Relaxed structures from a DFT study of atomic O adsorbed on Ir(111) precovered with 1.9 (MeCp) per nm²

They can include metastable forms and reference structures, such as a clean host or a free molecule. Learned potentials proposed many of the starting structures, and made any amorphous part.

A slab (C18H21Ir150), relaxed in rev-vdW-DF2 with the first 100 atoms held:
189
Lattice="13.643 0 0 -6.8215 11.8152 0 0 0 27.5" pbc="T T F"
Ir 1.364 0.788 6
Ir 4.093 0.788 6
Ir 6.821 0.788 6
Ir 9.55 0.788 6
Ir 12.279 0.788 6
Ir 0 3.151 6
Ir 2.729 3.151 6
Ir 5.457 3.151 6
Ir 8.186 3.151 6
Ir 10.914 3.151 6
Ir -1.364 5.514 6
Ir 1.364 5.514 6
Ir 4.093 5.514 6
Ir 6.822 5.514 6
Ir 9.55 5.514 6
Ir -2.729 7.877 6
Ir 0 7.877 6
Ir 2.729 7.877 6
Ir 5.457 7.877 6
Ir 8.186 7.877 6
Ir -4.093 10.24 6
Ir -1.364 10.24 6
Ir 1.364 10.24 6
Ir 4.093 10.24 6
Ir 6.822 10.24 6
Ir 0 0 8.228
Ir 2.729 0 8.228
Ir 5.457 0 8.228
Ir 8.186 0 8.228
Ir 10.914 0 8.228
Ir -1.364 2.363 8.228
Ir 1.364 2.363 8.228
Ir 4.093 2.363 8.228
Ir 6.822 2.363 8.228
Ir 9.55 2.363 8.228
Ir -2.729 4.726 8.228
Ir 0 4.726 8.228
Ir 2.729 4.726 8.228
Ir 5.457 4.726 8.228
Ir 8.186 4.726 8.228
Ir -4.093 7.089 8.228
Ir -1.364 7.089 8.228
Ir 1.364 7.089 8.228
Ir 4.093 7.089 8.228
Ir 6.821 7.089 8.228
Ir -5.457 9.452 8.228
Ir -2.729 9.452 8.228
Ir 0 9.452 8.228
Ir 2.729 9.452 8.228
Ir 5.457 9.452 8.228
Ir 0 1.575 10.456
Ir 2.729 1.575 10.456
Ir 5.457 1.575 10.456
Ir 8.186 1.575 10.456
Ir 10.914 1.575 10.456
Ir -1.364 3.938 10.456
Ir 1.364 3.938 10.456
Ir 4.093 3.938 10.456
Ir 6.822 3.938 10.456
Ir 9.55 3.938 10.456
Ir -2.729 6.301 10.456
Ir 0 6.301 10.456
Ir 2.729 6.301 10.456
Ir 5.457 6.301 10.456
Ir 8.186 6.301 10.456
Ir -4.093 8.665 10.456
Ir -1.364 8.665 10.456
Ir 1.364 8.665 10.456
Ir 4.093 8.665 10.456
Ir 6.821 8.665 10.456
Ir -5.457 11.027 10.456
Ir -2.729 11.027 10.456
Ir 0 11.027 10.456
Ir 2.729 11.027 10.456
Ir 5.457 11.027 10.456
Ir 1.364 0.788 12.684
Ir 4.093 0.788 12.684
Ir 6.821 0.788 12.684
Ir 9.55 0.788 12.684
Ir 12.279 0.788 12.684
Ir 0 3.151 12.684
Ir 2.729 3.151 12.684
Ir 5.457 3.151 12.684
Ir 8.186 3.151 12.684
Ir 10.914 3.151 12.684
Ir -1.364 5.514 12.684
Ir 1.364 5.514 12.684
Ir 4.093 5.514 12.684
Ir 6.822 5.514 12.684
Ir 9.55 5.514 12.684
Ir -2.729 7.877 12.684
Ir 0 7.877 12.684
Ir 2.729 7.877 12.684
Ir 5.457 7.877 12.684
Ir 8.186 7.877 12.684
Ir -4.093 10.24 12.684
Ir -1.364 10.24 12.684
Ir 1.364 10.24 12.684
Ir 4.093 10.24 12.684
Ir 6.822 10.24 12.684
Ir 8.184 0.011 14.908
Ir 10.913 0.008 14.906
Ir 1.36 2.363 14.891
Ir 4.092 2.363 14.891
Ir 6.838 2.356 14.904
Ir 9.547 2.367 14.912
Ir 12.268 2.358 14.905
Ir -0.008 4.741 14.915
Ir 2.723 4.739 14.899
Ir 5.459 4.728 14.894
Ir 8.2 4.721 14.911
Ir 10.901 4.722 14.913
Ir -4.093 7.094 14.902
Ir -1.35 7.082 14.91
Ir 1.359 7.093 14.914
Ir 4.085 7.092 14.898
Ir 6.817 7.108 14.914
Ir -2.738 9.447 14.904
Ir 0.015 9.443 14.909
Ir 5.466 9.445 14.909
Ir 2.714 9.452 14.914
Ir 8.18 9.453 14.912
Ir -6.812 11.805 14.903
Ir -4.11 11.809 14.909
Ir -1.362 11.813 14.893
Ir 6.781 3.953 17.044
Ir -1.389 8.684 17.048
Ir 5.436 11.043 17.044
Ir 0.008 1.59 17.065
Ir 2.731 1.601 17.08
Ir 5.435 1.571 17.07
Ir -1.349 3.938 17.06
Ir 1.365 3.901 17.056
Ir 4.097 3.932 17.074
Ir -2.74 6.31 17.067
Ir 2.755 6.285 17.147
Ir 5.445 6.283 17.07
Ir 8.183 6.29 17.053
Ir 4.1 8.673 17.051
Ir -2.7 11.05 17.055
Ir -0.025 11.04 17.07
Ir 2.73 11.017 17.057
Ir 10.937 1.561 17.166
Ir -4.071 8.65 17.154
Ir 8.159 1.559 17.266
Ir 9.553 3.967 17.273
Ir -0.015 6.28 17.271
Ir 6.797 8.647 17.274
Ir 1.368 8.687 17.277
Ir -5.446 11.058 17.264
C 10.422 1.854 19.218
C 2.284 6.567 19.21
C -4.571 8.929 19.21
C 9.026 1.294 19.26
C 8.061 2.358 19.304
C 10.212 3.344 19.263
C 8.807 3.648 19.306
C 0.895 5.995 19.257
C -0.08 7.049 19.313
C 2.061 8.054 19.26
C 0.653 8.348 19.313
C 7.671 8.381 19.258
C 6.718 9.459 19.308
C -4.765 10.42 19.253
C -6.165 10.74 19.306
H 8.844 0.299 19.673
H 7.064 2.272 19.738
H 10.984 3.995 19.68
H 8.383 4.55 19.749
H 0.727 4.993 19.658
H 7.479 7.39 19.677
H 2.83 8.713 19.672
H -3.983 11.067 19.657
H -1.066 6.949 19.766
H 0.227 9.246 19.761
H 5.726 9.381 19.755
H -6.568 11.649 19.751
H 4.281 6.452 20.044
H 11.495 0.192 20.092
H 12.402 1.728 20.087
H 3.399 4.911 20.054
H -3.482 7.264 20.064
H -2.596 8.811 20.083
C 11.404 1.282 20.221
C 3.289 5.997 20.191
C -3.588 8.351 20.208
H 2.964 6.191 21.231
H -3.932 8.537 21.244
H 11.065 1.484 21.254
